Relaxed point defects in HgCdTeSe (R3m)

Each is one defect in a periodic cell, named by the atoms that it adds and removes. Nearby atoms may have rearranged, and its site needn't be the most stable one. Unless it was free, the lattice is the bulk crystal's, which may come from another functional.

One interstitial Hg atom (Cd12Hg13Se12Te12, charge +2), relaxed in r2SCAN+rVV10:
49
Lattice="-8.9473 2.5829 -7.2853 -2.2368 -9.04 -7.2853 -11.1841 1.2914 7.2853" pbc="T T T"
Se -11.208 -6.507 -11.958
Cd -11.152 -3.944 -11.238
Te -15.616 -3.894 -8.37
Te -11.185 -3.937 -8.402
Te -6.814 -3.933 -8.355
Te -4.493 -7.602 -8.316
Te -8.809 -0.14 -8.324
Hg -13.42 -5.179 -7.282
Hg -17.874 -5.101 -7.278
Hg -11.192 -1.447 -7.255
Hg -9.05 -5.234 -7.214
Hg -15.97 -1.487 -7.108
Se -17.902 -5.167 -4.631
Se -13.404 -5.195 -4.637
Se -8.945 -5.193 -4.593
Se -4.459 -5.218 -4.584
Se -20.113 -1.343 -4.636
Se -11.183 -1.309 -4.617
Se -6.718 -1.3 -4.571
Se -13.402 2.546 -4.614
Se -15.63 -1.302 -4.531
Cd -15.662 -6.42 -3.951
Cd -11.187 -6.487 -3.914
Cd -6.722 -6.498 -3.925
Cd -17.878 -2.603 -3.9
Cd -13.394 -2.639 -3.902
Cd -8.964 -2.617 -3.918
Cd -4.525 -2.649 -3.888
Cd -15.658 1.302 -3.89
Cd -11.179 1.257 -3.869
Cd -6.724 1.305 -3.94
Hg -2.247 -1.321 -1.872
Te -11.162 -6.469 -1.093
Te -13.379 -2.681 -1.06
Te -8.939 -2.567 -1.079
Te -6.72 1.298 -1.107
Te -4.606 -2.694 -0.985
Te -11.11 1.291 -1.044
Te -15.681 1.353 -1.048
Hg -13.414 -0.03 -0.36
Hg -13.355 -7.749 -0.035
Hg -11.12 -3.92 0.002
Hg -8.901 -0.023 0.015
Hg -4.581 0.016 0.032
Hg -15.71 -3.591 0.103
Hg -17.637 -0.189 0.117
Se -13.426 -0.032 2.581
Se -8.933 -0.016 2.659
Cd -11.13 -1.359 3.323

One interstitial Hg atom (Cd12Hg13Se12Te12), relaxed in r2SCAN+rVV10:
49
Lattice="-8.9473 2.5829 -7.2853 -2.2368 -9.04 -7.2853 -11.1841 1.2914 7.2853" pbc="T T T"
Se -11.197 -6.466 -11.907
Cd -11.14 -3.898 -11.203
Te -4.459 -7.778 -8.35
Te -11.206 -3.858 -8.363
Te -6.745 -3.901 -8.291
Te -8.964 0.027 -8.346
Te -15.666 -3.931 -8.228
Hg -22.349 -5.156 -7.283
Hg -13.394 -5.172 -7.255
Hg -9.031 -5.212 -7.326
Hg -11.167 -1.304 -7.296
Hg -17.943 -5.188 -7.244
Hg -15.719 -1.322 -7.076
Se -9.066 -5.234 -4.677
Se -4.347 -5.201 -4.723
Se -6.68 -1.167 -4.721
Se -13.453 -5.166 -4.591
Se -17.886 -5.13 -4.589
Se -20.09 -1.303 -4.579
Se -11.183 -1.277 -4.617
Se -13.407 2.578 -4.609
Se -15.62 -1.265 -4.465
Cd -4.386 -2.531 -3.962
Cd -15.686 -6.452 -3.881
Cd -11.254 -6.49 -3.892
Cd -6.699 -6.498 -3.927
Cd -13.377 -2.609 -3.86
Cd -8.982 -2.555 -3.925
Cd -11.173 1.295 -3.864
Cd -6.709 1.338 -3.914
Cd -15.663 1.351 -3.854
Cd -17.877 -2.58 -3.82
Hg -6.69 -3.862 -2.867
Te -6.703 1.265 -1.076
Te -11.177 -6.449 -1.045
Te -13.401 -2.581 -1.046
Te -4.453 -2.565 -0.97
Te -15.651 1.306 -1.041
Te -11.159 1.306 -1.044
Te -9.009 -2.559 -0.943
Hg -15.656 -3.899 -0.092
Hg -17.918 0.001 -0.09
Hg -13.413 0.006 -0.062
Hg -8.937 0.029 0.032
Hg -4.472 0.024 -0.001
Hg -11.231 -3.904 0.053
Se -13.37 0.027 2.621
Se -8.966 -0.018 2.696
Cd -11.19 -1.317 3.408

One interstitial Hg atom (Cd24Hg25Se24Te24, charge +1, atomic moments summing to 0.7 μB), relaxed in r2SCAN+rVV10:
97
Lattice="13.421 7.7486 0 13.421 -7.7486 0 -4.4737 5.1657 -14.5706" pbc="T T T"
Hg 2.236 1.29 -14.562
Hg 6.705 1.285 -14.564
Hg 8.944 5.166 -14.562
Hg 22.36 5.162 -14.557
Hg 6.745 9.01 -14.551
Hg 11.179 9.043 -14.56
Hg 11.123 1.258 -14.537
Hg -0.055 5.135 -14.538
Hg 4.522 5.138 -14.544
Hg 13.422 5.221 -14.542
Hg 17.886 5.211 -14.548
Hg 15.607 1.267 -14.286
Se 8.952 -2.584 -11.896
Se 2.246 1.296 -11.901
Se 6.717 1.293 -11.902
Se 11.181 1.297 -11.881
Se 0.003 5.165 -11.88
Se 4.479 5.161 -11.885
Se 8.951 5.168 -11.9
Se 13.423 5.178 -11.884
Se 17.906 5.172 -11.887
Se 6.723 9.044 -11.891
Se 11.191 9.047 -11.899
Se 15.668 1.3 -11.708
Cd 4.479 0.012 -11.159
Cd 8.941 -0.006 -11.158
Cd 2.24 3.871 -11.152
Cd 6.722 3.87 -11.161
Cd 11.183 3.883 -11.156
Cd 20.14 3.878 -11.151
Cd 8.962 7.747 -11.164
Cd 13.427 7.767 -11.159
Cd 13.379 -0.02 -11.108
Cd -2.241 3.874 -11.147
Cd 15.663 3.942 -11.103
Cd 4.531 7.722 -11.114
Te 11.185 -3.875 -8.32
Te 4.48 -0.008 -8.33
Te 8.947 -0.014 -8.331
Te 13.403 0.009 -8.291
Te 17.891 0.006 -8.296
Te 2.232 3.883 -8.325
Te 6.711 3.871 -8.33
Te 11.197 3.884 -8.327
Te 15.663 3.886 -8.286
Te 20.133 3.856 -8.325
Te 8.964 7.756 -8.335
Te 13.446 7.769 -8.333
Hg 6.712 -1.307 -7.315
Hg 11.171 -1.302 -7.276
Hg 15.646 -1.289 -7.301
Hg -0.001 2.596 -7.283
Hg 4.467 2.58 -7.328
Hg 8.962 2.577 -7.344
Hg 13.421 2.596 -7.271
Hg 17.901 2.591 -7.269
Hg 22.375 2.584 -7.285
Hg 6.73 6.462 -7.338
Hg 11.211 6.473 -7.327
Hg 15.665 6.475 -7.274
Se 20.15 -1.234 -4.66
Se 4.428 2.556 -4.654
Se 9.009 2.564 -4.664
Se 13.423 -5.149 -4.617
Se 6.719 -1.34 -4.633
Se 11.182 -1.299 -4.612
Se 15.619 -1.261 -4.621
Se 13.433 2.596 -4.607
Se 17.895 2.587 -4.605
Se 22.384 2.585 -4.619
Se 11.259 6.5 -4.644
Se 15.675 6.456 -4.609
Cd 6.719 1.193 -3.952
Cd 9.073 5.234 -3.964
Cd 8.966 -2.598 -3.864
Cd 13.403 -2.585 -3.862
Cd 17.813 -2.529 -3.949
Cd 2.2 1.275 -3.87
Cd 11.226 1.272 -3.874
Cd 15.66 1.318 -3.859
Cd 20.14 1.333 -3.874
Cd 24.617 1.325 -3.864
Cd 13.457 5.164 -3.861
Cd 17.888 5.155 -3.861
Hg 6.735 3.89 -2.739
Te 11.185 1.284 -1.051
Te 8.941 -2.59 -1.04
Te 13.409 -2.578 -1.037
Te 17.847 -2.562 -0.993
Te 6.709 1.248 -0.994
Te 2.225 1.285 -1.044
Te 15.649 1.292 -1.034
Te 20.127 1.295 -1.05
Te 24.604 1.283 -1.041
Te 8.97 5.175 -1.003
Te 13.414 5.169 -1.037
Te 17.895 5.158 -1.037

One interstitial Hg atom (Cd12Hg13Se12Te12, charge +2), relaxed in HSE06:
49
Lattice="-8.9473 2.5829 -7.2853 -2.2368 -9.04 -7.2853 -11.1841 1.2914 7.2853" pbc="T T T"
Se -11.197 -6.499 -11.959
Cd -11.15 -3.935 -11.226
Te -15.622 -3.895 -8.359
Te -11.187 -3.936 -8.39
Te -4.49 -7.631 -8.323
Te -6.805 -3.934 -8.341
Te -8.834 -0.126 -8.328
Hg -22.295 -5.162 -7.314
Hg -13.424 -5.181 -7.29
Hg -17.877 -5.115 -7.288
Hg -9.049 -5.237 -7.225
Hg -11.194 -1.452 -7.249
Hg -15.955 -1.477 -7.125
Se -17.899 -5.162 -4.643
Se -13.403 -5.191 -4.647
Se -8.947 -5.194 -4.606
Se -4.461 -5.216 -4.599
Se -20.109 -1.342 -4.648
Se -15.632 -1.304 -4.552
Se -11.18 -1.311 -4.62
Se -6.719 -1.301 -4.589
Se -13.406 2.55 -4.617
Cd -11.19 -6.488 -3.907
Cd -6.723 -6.494 -3.914
Cd -15.662 -6.413 -3.95
Cd -4.535 -2.653 -3.878
Cd -17.878 -2.601 -3.884
Cd -13.395 -2.638 -3.893
Cd -8.96 -2.62 -3.91
Cd -15.662 1.298 -3.883
Cd -11.175 1.262 -3.873
Cd -6.717 1.304 -3.931
Hg -2.24 -1.32 -1.868
Te -11.162 -6.47 -1.087
Te -13.387 -2.672 -1.053
Te -8.94 -2.572 -1.071
Te -6.725 1.292 -1.097
Te -4.576 -2.674 -0.988
Te -15.678 1.342 -1.045
Te -11.116 1.292 -1.047
Hg -13.408 -0.026 -0.35
Hg -11.129 -3.919 -0.008
Hg -8.909 -0.026 0.007
Hg -4.585 0.02 0.038
Hg -15.705 -3.615 0.09
Hg -17.652 -0.182 0.102
Se -13.427 -0.033 2.611
Se -8.932 -0.016 2.647
Cd -11.124 -1.362 3.328

One interstitial Hg atom (Cd12Hg13Se12Te12, charge +1, atomic moments summing to 0.7 μB), relaxed in HSE06:
49
Lattice="-8.9473 2.5829 -7.2853 -2.2368 -9.04 -7.2853 -11.1841 1.2914 7.2853" pbc="T T T"
Se -11.182 -6.488 -11.96
Cd -11.171 -3.931 -11.194
Te -11.191 -3.911 -8.364
Te -4.46 -7.579 -8.278
Te -15.665 -3.92 -8.347
Te -6.8 -3.931 -8.327
Te -8.773 -0.126 -8.278
Hg -17.898 -5.182 -7.276
Hg -13.438 -5.177 -7.301
Hg -11.169 -1.375 -7.286
Hg -9.038 -5.242 -7.243
Hg -4.504 -4.928 -7.183
Hg -15.902 -1.447 -7.154
Se -17.899 -5.188 -4.623
Se -13.415 -5.208 -4.647
Se -8.949 -5.196 -4.607
Se -4.463 -5.177 -4.562
Se -20.132 -1.329 -4.628
Se -11.18 -1.32 -4.628
Se -6.689 -1.319 -4.554
Se -13.417 2.558 -4.626
Se -15.67 -1.324 -4.544
Cd -15.661 -6.469 -3.916
Cd -11.191 -6.489 -3.891
Cd -6.718 -6.489 -3.895
Cd -17.909 -2.619 -3.865
Cd -13.412 -2.641 -3.914
Cd -8.956 -2.618 -3.894
Cd -15.68 1.288 -3.911
Cd -11.176 1.267 -3.923
Cd -6.725 1.289 -3.902
Cd -4.468 -2.611 -3.819
Hg -2.25 -1.327 -1.976
Te -11.154 -6.471 -1.069
Te -13.405 -2.635 -1.089
Te -8.984 -2.606 -1.061
Te -15.65 1.306 -1.086
Te -11.075 1.318 -1.113
Te -6.707 1.265 -1.073
Te -4.628 -2.698 -0.912
Hg -13.343 0.007 -0.318
Hg -11.201 -3.914 0.006
Hg -8.923 -0.05 -0.013
Hg -4.498 0.012 0.001
Hg -17.659 -0.15 0.113
Se -13.414 -0.025 2.426
Se -8.958 -0.017 2.641
Cd -11.173 -1.334 3.367
Hg -11.138 1.279 7.23

One interstitial Hg atom (Cd12Hg13Se12Te12), relaxed in HSE06:
49
Lattice="-8.9473 2.5829 -7.2853 -2.2368 -9.04 -7.2853 -11.1841 1.2914 7.2853" pbc="T T T"
Se -11.188 -6.46 -11.911
Cd -11.149 -3.891 -11.193
Te -11.205 -3.859 -8.358
Te -4.462 -7.774 -8.347
Te -6.75 -3.9 -8.289
Te -8.962 0.021 -8.345
Te -15.674 -3.907 -8.231
Hg -13.406 -5.164 -7.263
Hg -9.035 -5.215 -7.324
Hg -11.178 -1.299 -7.306
Hg -17.938 -5.182 -7.249
Hg -15.72 -1.323 -7.075
Se -9.055 -5.228 -4.674
Se -4.358 -5.194 -4.718
Se -6.679 -1.181 -4.714
Se -13.444 -5.168 -4.599
Se -17.888 -5.131 -4.593
Se -20.093 -1.305 -4.584
Se -11.188 -1.271 -4.626
Se -13.405 2.571 -4.62
Se -15.62 -1.266 -4.474
Cd -4.372 -2.524 -3.958
Cd -15.683 -6.45 -3.876
Cd -11.243 -6.486 -3.881
Cd -6.7 -6.512 -3.921
Cd -13.375 -2.611 -3.852
Cd -8.994 -2.549 -3.919
Cd -11.166 1.3 -3.856
Cd -6.708 1.328 -3.906
Cd -17.876 -2.579 -3.81
Cd -15.662 1.351 -3.847
Hg -6.688 -3.862 -2.863
Te -6.708 1.265 -1.073
Te -11.178 -6.447 -1.04
Te -13.403 -2.585 -1.045
Te -4.475 -2.578 -0.979
Te -15.655 1.309 -1.041
Te -11.155 1.308 -1.037
Te -8.987 -2.577 -0.945
Hg -15.661 -3.896 -0.088
Hg -17.918 -0.002 -0.084
Hg -13.414 0.006 -0.071
Hg -13.403 -7.74 -0.004
Hg -11.224 -3.899 0.048
Hg -8.936 0.014 0.023
Hg -4.476 0.014 -0.012
Se -13.363 0.031 2.612
Se -8.962 -0.013 2.688
Cd -11.186 -1.316 3.412

One interstitial Cd atom (Cd13Hg12Se12Te12, charge +2), relaxed in r2SCAN+rVV10:
49
Lattice="-8.9473 2.5829 -7.2853 -2.2368 -9.04 -7.2853 -11.1841 1.2914 7.2853" pbc="T T T"
Se -11.186 -6.489 -11.963
Cd -11.135 -3.929 -11.231
Te -6.802 -3.966 -8.377
Te -15.614 -3.915 -8.388
Te -11.169 -3.92 -8.398
Te -4.482 -7.642 -8.339
Te -8.835 -0.099 -8.341
Hg -13.405 -5.16 -7.287
Hg -17.871 -5.111 -7.289
Hg -11.2 -1.411 -7.28
Hg -9.042 -5.249 -7.229
Hg -15.976 -1.508 -7.131
Se -17.887 -5.165 -4.643
Se -13.388 -5.188 -4.644
Se -8.934 -5.191 -4.607
Se -4.451 -5.224 -4.6
Se -20.095 -1.332 -4.641
Se -15.616 -1.295 -4.557
Se -11.179 -1.296 -4.637
Se -6.73 -1.289 -4.622
Se -13.394 2.545 -4.638
Cd -15.645 -6.414 -3.976
Cd -11.172 -6.482 -3.916
Cd -6.714 -6.503 -3.944
Cd -4.566 -2.657 -3.923
Cd -17.858 -2.598 -3.917
Cd -13.382 -2.629 -3.91
Cd -8.963 -2.611 -3.946
Cd -15.653 1.309 -3.912
Cd -11.159 1.274 -3.887
Cd -6.708 1.307 -3.949
Cd -2.272 -1.336 -1.967
Te -11.158 -6.468 -1.094
Te -13.37 -2.702 -1.067
Te -8.93 -2.568 -1.106
Te -11.107 1.308 -1.058
Te -6.712 1.282 -1.115
Te -15.705 1.352 -1.07
Te -4.606 -2.693 -1.017
Hg -13.422 -0.033 -0.486
Hg -13.364 -7.742 -0.043
Hg -11.095 -3.919 -0.002
Hg -8.908 -0.032 -0.006
Hg -4.564 -0.007 0.006
Hg -15.703 -3.623 0.084
Hg -17.674 -0.212 0.055
Se -13.435 -0.035 2.593
Se -8.927 -0.006 2.639
Cd -11.119 -1.347 3.308

One interstitial Cd atom (Cd13Hg12Se12Te12, charge +2), relaxed in HSE06:
49
Lattice="-8.9473 2.5829 -7.2853 -2.2368 -9.04 -7.2853 -11.1841 1.2914 7.2853" pbc="T T T"
Se -11.179 -6.485 -11.967
Cd -11.137 -3.924 -11.222
Te -6.798 -3.962 -8.361
Te -15.619 -3.914 -8.377
Te -11.173 -3.918 -8.39
Te -4.481 -7.662 -8.34
Te -8.85 -0.09 -8.339
Hg -13.408 -5.164 -7.297
Hg -17.875 -5.121 -7.298
Hg -11.197 -1.413 -7.277
Hg -9.046 -5.252 -7.239
Hg -15.954 -1.494 -7.15
Se -17.888 -5.162 -4.654
Se -13.389 -5.188 -4.657
Se -20.095 -1.333 -4.652
Se -8.938 -5.192 -4.62
Se -4.455 -5.223 -4.616
Se -15.622 -1.3 -4.577
Se -11.177 -1.3 -4.642
Se -6.727 -1.294 -4.63
Se -13.398 2.548 -4.642
Cd -15.647 -6.405 -3.972
Cd -11.175 -6.483 -3.906
Cd -6.717 -6.5 -3.931
Cd -4.567 -2.662 -3.913
Cd -17.861 -2.598 -3.9
Cd -13.387 -2.631 -3.906
Cd -8.962 -2.614 -3.934
Cd -15.657 1.303 -3.908
Cd -11.158 1.275 -3.889
Cd -6.704 1.304 -3.94
Cd -2.261 -1.332 -1.962
Te -11.159 -6.468 -1.086
Te -13.376 -2.694 -1.067
Te -8.931 -2.573 -1.094
Te -15.701 1.343 -1.069
Te -11.11 1.305 -1.063
Te -6.717 1.278 -1.107
Te -4.577 -2.673 -1.017
Hg -13.416 -0.03 -0.48
Hg -13.361 -7.74 -0.039
Hg -11.105 -3.917 -0.011
Hg -8.913 -0.033 -0.014
Hg -4.565 0.001 0.009
Hg -15.699 -3.638 0.071
Hg -17.683 -0.202 0.05
Se -13.431 -0.034 2.619
Se -8.926 -0.007 2.627
Cd -11.111 -1.354 3.314

One interstitial Cd atom (Cd13Hg12Se12Te12, charge +1, atomic moments summing to 0.6 μB), relaxed in HSE06:
49
Lattice="-8.9473 2.5829 -7.2853 -2.2368 -9.04 -7.2853 -11.1841 1.2914 7.2853" pbc="T T T"
Se -11.183 -6.487 -11.961
Cd -11.138 -3.927 -11.225
Te -6.791 -3.96 -8.372
Te -15.619 -3.913 -8.383
Te -11.171 -3.917 -8.395
Te -4.482 -7.667 -8.348
Te -8.857 -0.087 -8.345
Hg -13.406 -5.165 -7.292
Hg -17.87 -5.124 -7.291
Hg -11.197 -1.411 -7.273
Hg -9.032 -5.243 -7.237
Hg -15.942 -1.488 -7.151
Se -17.891 -5.165 -4.647
Se -13.387 -5.187 -4.65
Se -8.937 -5.193 -4.613
Se -4.456 -5.225 -4.607
Se -20.098 -1.335 -4.644
Se -15.622 -1.299 -4.57
Se -11.179 -1.3 -4.635
Se -6.733 -1.294 -4.627
Se -13.398 2.547 -4.637
Cd -15.645 -6.406 -3.979
Cd -11.173 -6.482 -3.91
Cd -6.716 -6.501 -3.936
Cd -4.571 -2.66 -3.924
Cd -17.861 -2.599 -3.91
Cd -13.386 -2.629 -3.91
Cd -8.962 -2.614 -3.939
Cd -15.655 1.305 -3.913
Cd -11.158 1.274 -3.893
Cd -6.708 1.303 -3.943
Cd -2.27 -1.336 -1.972
Te -11.156 -6.467 -1.089
Te -13.379 -2.685 -1.074
Te -8.933 -2.576 -1.101
Te -15.694 1.337 -1.077
Te -11.115 1.302 -1.067
Te -6.715 1.281 -1.111
Te -4.579 -2.675 -1.02
Hg -13.418 -0.031 -0.444
Hg -13.361 -7.74 -0.034
Hg -11.108 -3.912 -0.004
Hg -17.687 -0.197 0.049
Hg -8.913 -0.034 -0.01
Hg -4.563 -0.001 0.011
Hg -15.696 -3.645 0.076
Se -13.431 -0.034 2.618
Se -8.926 -0.006 2.634
Cd -11.112 -1.353 3.308

One interstitial Cd atom (Cd13Hg12Se12Te12), relaxed in HSE06:
49
Lattice="-8.9473 2.5829 -7.2853 -2.2368 -9.04 -7.2853 -11.1841 1.2914 7.2853" pbc="T T T"
Se -11.181 -6.453 -11.87
Cd -11.234 -3.887 -11.123
Te -4.403 -7.877 -8.358
Te -6.709 -3.871 -8.365
Te -9.011 0.121 -8.355
Te -15.648 -3.92 -8.309
Te -11.11 -3.854 -8.296
Hg -4.51 -5.389 -7.321
Hg -13.373 -5.07 -7.253
Hg -11.174 -1.289 -7.29
Hg -6.916 -1.214 -7.305
Hg -17.872 -5.21 -7.228
Hg -22.213 -5.079 -7.2
Hg -8.91 -5.14 -7.175
Se -15.729 -1.335 -4.669
Se -4.537 -5.297 -4.585
Se -17.908 -5.212 -4.58
Se -13.396 -5.155 -4.608
Se -20.178 -1.283 -4.575
Se -11.259 -1.283 -4.632
Se -6.867 -1.273 -4.575
Se -13.451 2.521 -4.625
Se -8.947 -5.161 -4.54
Cd -15.622 -6.464 -3.921
Cd -11.185 -6.462 -3.864
Cd -17.959 -2.622 -3.916
Cd -13.492 -2.576 -3.929
Cd -15.683 1.222 -3.925
Cd -11.199 1.284 -3.934
Cd -6.745 -6.559 -3.844
Cd -9.064 -2.558 -3.836
Cd -4.547 -2.614 -3.774
Cd -6.745 1.265 -3.835
Te -13.411 -2.57 -1.098
Te -15.639 1.284 -1.094
Te -10.984 1.402 -1.103
Te -11.096 -6.406 -1.024
Te -8.981 -2.552 -1.017
Te -4.487 -2.59 -1.009
Te -6.651 1.352 -1.011
Hg -6.763 -3.909 -0.073
Hg -13.151 0.15 -0.138
Hg -8.833 -0.005 0.031
Hg -4.47 0.003 0.003
Hg -11.205 -3.835 0.065
Cd -15.586 -1.257 0.716
Se -13.353 0.036 2.612
Se -8.921 0.011 2.678
Cd -11.169 -1.26 3.367

Hg in place of one Cd atom (Cd11Hg13Se12Te12, charge +2), loosely relaxed in r2SCAN+rVV10:
48
Lattice="-8.9473 2.5829 -7.2853 -2.2368 -9.04 -7.2853 -11.1841 1.2914 7.2853" pbc="T T T"
Se -11.122 -6.397 -11.979
Cd -11.172 -3.838 -11.208
Te -11.317 -3.913 -8.371
Te -6.703 -3.879 -8.367
Te -4.406 -7.794 -8.338
Te -15.856 -3.753 -8.306
Te -9.014 -0.22 -8.106
Hg -9.028 -5.179 -7.596
Hg -13.649 -5.156 -7.471
Hg -17.934 -5.353 -7.324
Hg -4.687 -5.305 -7.163
Hg -6.657 -1.341 -7.212
Hg -11.358 -1.454 -7.109
Hg -15.457 -1.251 -7.082
Se -8.782 -5.044 -4.859
Se -13.67 -4.959 -4.751
Se -17.914 -5.113 -4.68
Se -4.486 -5.151 -4.555
Se -13.425 2.618 -4.571
Se -20.077 -1.224 -4.517
Se -11.17 -1.233 -4.487
Se -6.651 -1.242 -4.545
Se -15.683 -1.095 -4.496
Hg -11.226 -5.518 -4.367
Cd -8.898 -2.532 -3.975
Cd -15.754 -6.5 -3.876
Cd -17.831 -2.568 -3.9
Cd -4.433 -2.565 -3.907
Cd -6.694 1.344 -3.86
Cd -11.142 1.402 -3.886
Cd -6.712 -6.459 -3.819
Cd -13.457 -2.425 -3.847
Cd -15.665 1.466 -3.646
Te -11.167 -7.047 -1.737
Te -8.859 -2.887 -1.11
Te -4.424 -2.593 -1.056
Te -13.517 -2.857 -1.045
Te -11.237 1.246 -1.023
Te -6.6 1.199 -1.018
Te -15.505 1.087 -0.883
Hg -8.939 -0.177 -0.752
Hg -20.097 3.72 -0.085
Hg -13.264 -0.343 0.08
Hg -4.333 -0.073 0.066
Hg -11.185 -3.484 0.195
Se -13.33 -0.037 2.722
Se -8.977 0.444 3.394
Cd -11.156 -1.243 3.707

Hg in place of one Cd atom (Cd23Hg25Se24Te24), relaxed in r2SCAN+rVV10:
96
Lattice="13.421 7.7486 0 13.421 -7.7486 0 -4.4737 5.1657 -14.5706" pbc="T T T"
Hg 6.749 1.285 -14.554
Hg 11.194 1.289 -14.569
Hg -0.005 5.16 -14.567
Hg 11.185 9.04 -14.568
Hg 15.654 9.036 -14.562
Se 8.952 -2.587 -11.901
Se 2.242 1.288 -11.894
Se 6.719 1.29 -11.89
Se 11.191 1.29 -11.9
Se 15.663 1.29 -11.9
Se 0.004 5.163 -11.897
Se 4.476 5.163 -11.9
Se 8.951 5.164 -11.903
Se 13.426 5.166 -11.901
Se 17.9 5.165 -11.903
Se 6.714 9.038 -11.903
Se 11.189 9.038 -11.899
Cd 4.478 -0.004 -11.153
Cd 8.957 -0.006 -11.156
Cd 13.426 -0.002 -11.155
Cd -2.234 3.871 -11.152
Cd 2.239 3.871 -11.153
Cd 6.713 3.877 -11.156
Cd 11.188 3.874 -11.16
Cd 15.662 3.874 -11.159
Cd 20.134 3.871 -11.159
Cd 4.477 7.746 -11.16
Cd 8.95 7.746 -11.163
Cd 13.423 7.747 -11.153
Te 11.182 -3.878 -8.323
Te 4.477 -0.007 -8.324
Te 8.957 -0.003 -8.324
Te 13.422 -0.005 -8.324
Te 17.895 -0.005 -8.328
Te 2.24 3.871 -8.322
Te 6.708 3.869 -8.324
Te 11.188 3.871 -8.327
Te 15.66 3.874 -8.328
Te 20.132 3.867 -8.326
Te 8.951 7.736 -8.332
Te 13.424 7.747 -8.321
Hg 6.723 -1.298 -7.29
Hg 11.188 -1.299 -7.272
Hg 15.659 -1.294 -7.286
Hg -0.001 2.583 -7.284
Hg 4.473 2.575 -7.284
Hg 8.95 2.583 -7.285
Hg 13.426 2.579 -7.285
Hg 17.894 2.579 -7.286
Hg 22.367 2.571 -7.293
Hg 6.71 6.452 -7.287
Hg 11.19 6.454 -7.284
Hg 15.661 6.456 -7.284
Se 13.43 -5.166 -4.614
Se 6.705 -1.291 -4.624
Se 11.191 -1.292 -4.612
Se 15.664 -1.293 -4.616
Se 20.136 -1.3 -4.617
Se 4.479 2.579 -4.615
Se 8.953 2.582 -4.615
Se 13.427 2.581 -4.615
Se 17.9 2.577 -4.616
Se 22.373 2.556 -4.627
Se 11.193 6.454 -4.614
Se 15.662 6.455 -4.614
Cd 13.423 -2.582 -3.877
Cd 17.897 -2.589 -3.875
Cd 2.241 1.288 -3.872
Cd 6.717 1.288 -3.873
Cd 11.188 1.291 -3.873
Cd 15.661 1.289 -3.872
Cd 20.131 1.279 -3.872
Cd 24.618 1.288 -3.873
Cd 8.954 5.165 -3.87
Cd 13.427 5.162 -3.869
Cd 17.896 5.158 -3.874
Hg 8.935 -2.606 -3.825
Te 8.963 -2.6 -1.004
Te 13.434 -2.581 -1.042
Te 17.899 -2.581 -1.043
Te 2.234 1.289 -1.039
Te 6.706 1.29 -1.039
Te 11.176 1.285 -1.043
Te 15.657 1.292 -1.039
Te 20.132 1.289 -1.041
Te 24.607 1.293 -1.043
Te 8.951 5.169 -1.038
Te 13.42 5.159 -1.037
Te 17.898 5.162 -1.042
Hg 8.933 -0.005 0
Hg 13.415 0.008 -0.002
Hg 17.896 0.002 0
Hg 22.372 0.005 -0.002
Hg 6.714 3.877 0.001
Hg 11.183 3.864 -0.003
Hg 13.419 7.744 0

Hg in place of one Cd atom (Cd11Hg13Se12Te12), relaxed in HSE06:
48
Lattice="-8.9473 2.5829 -7.2853 -2.2368 -9.04 -7.2853 -11.1841 1.2914 7.2853" pbc="T T T"
Se -11.182 -6.459 -11.901
Cd -11.188 -3.878 -11.153
Te -4.467 -7.748 -8.322
Te -15.637 -3.87 -8.325
Te -11.174 -3.869 -8.325
Te -6.711 -3.871 -8.321
Te -8.949 0.001 -8.326
Hg -17.864 -5.17 -7.278
Hg -13.409 -5.177 -7.295
Hg -8.954 -5.172 -7.281
Hg -4.484 -5.17 -7.296
Hg -11.197 -1.291 -7.295
Hg -6.721 -1.292 -7.292
Se -17.887 -5.167 -4.609
Se -13.42 -5.165 -4.624
Se -8.948 -5.168 -4.617
Se -4.47 -5.165 -4.621
Se -20.128 -1.299 -4.62
Se -15.65 -1.293 -4.619
Se -11.179 -1.29 -4.622
Se -6.707 -1.29 -4.619
Se -13.416 2.587 -4.62
Cd -15.653 -6.467 -3.868
Cd -6.714 -6.453 -3.873
Cd -17.89 -2.583 -3.866
Cd -13.414 -2.588 -3.872
Cd -8.948 -2.587 -3.873
Cd -4.475 -2.585 -3.869
Cd -15.65 1.287 -3.87
Cd -11.187 1.289 -3.869
Cd -6.711 1.289 -3.868
Hg -11.201 -6.483 -3.829
Te -11.168 -6.474 -1.019
Te -13.424 -2.579 -1.041
Te -8.955 -2.593 -1.042
Te -4.477 -2.578 -1.039
Te -15.66 1.298 -1.04
Te -11.185 1.287 -1.038
Te -6.711 1.295 -1.039
Hg -11.208 -3.887 -0.01
Hg -6.724 -3.875 -0.007
Hg -13.436 -0.001 -0.008
Hg -8.954 -0.015 -0.016
Hg -4.482 0.001 -0.008
Hg -0.008 -0.007 -0.002
Se -13.416 -0.004 2.665
Se -8.941 -0.018 2.656
Cd -11.185 -1.303 3.414
